Mg4NiZn3 (P4/mmm)

The starting structure is a guess, made by putting other elements into a known structure and scaling its cell.

We optimised the atoms and lattice with plane-wave r2SCAN in our DFT code, keeping the symmetry. We then ran the hybrid HSE06 (our DFT code) on the result. For comparison we relaxed it with PBEsol (our DFT code) and the machine-learned potential SevenNet-l3i5.

Computing times, on virtual CPUs of a shared Intel Xeon server
Method | k-points | One run
r2SCAN (our DFT code) | 11×11×3 | 87 s on 1 CPU
r2SCAN (GPAW) | 11×11×3 | not given
PBEsol (our DFT code) | 11×11×3 | 49 s on 1 CPU
r2SCAN+rVV10 (our DFT code) | 11×11×3 | 76 s on 1 CPU
HSE06 (our DFT code) | 9×9×3 | 1.7 min on 4 CPUs
SevenNet-l3i5 | n/a | under 1 s on 1 CPU
PBEsol+DMFT (w2dynamics) | 12×12×4 | not given
One run is the wall time to compute the 8-atom cell from scratch, at fixed geometry with those k-points, plus any analysis of its bands, orbitals and charges, which differs between methods. DMFT's k-points and times are for primitive cells, which can have fewer atoms, and one run covers its bands and all the iterations of its loop.

The properties listed below are for a state with no moment on Ni. HSE06 tends to make a metal's bands too wide and its moments too large, so a GGA is often nearer to measurement. The density of states is a broadened average over interpolated bands, and can be 20% or more from the value at the Fermi level itself.

Tetragonal, P4/mmm (No. 123), with a = 3.154 Å, c = 13.154 Å
Mg 2g (0, 0, 0.1080), 2g (0, 0, 0.3678)
Ni 1c (1/2, 1/2, 0)
Zn 1d (1/2, 1/2, 1/2), 2h (1/2, 1/2, 0.2339)

Property | r2SCAN | HSE06 | PBEsol | SevenNet-l3i5
Formation energy (eV/atom) | −0.080 | n/a | −0.079 | −0.116
Volume per atom (Å³) | 16.36 | n/a | 16.26 | 17.09
Bulk modulus (GPa) | n/a | n/a | 63 | 56
Density of states at E_F (states/eV per atom) | 0.34 | 0.27 | 0.35 | n/a
Highest phonon at Γ (cm⁻¹) | n/a | n/a | 311 | 266

It has no band gap in r2SCAN. It has none in HSE06 either. Dynamical mean-field theory (PBEsol+DMFT in w2dynamics; U = 8.5 eV and J = 0.93 eV on Ni d) describes the paramagnet at 600 K. Such results depend on U and J. The paramagnet is a Fermi liquid. It has a mass enhancement of 1.1 and no large unscreened d moment.

At 0 K, PBEsol finds an imaginary vibration in a supercell of 256 atoms, which may only come from too few k-points.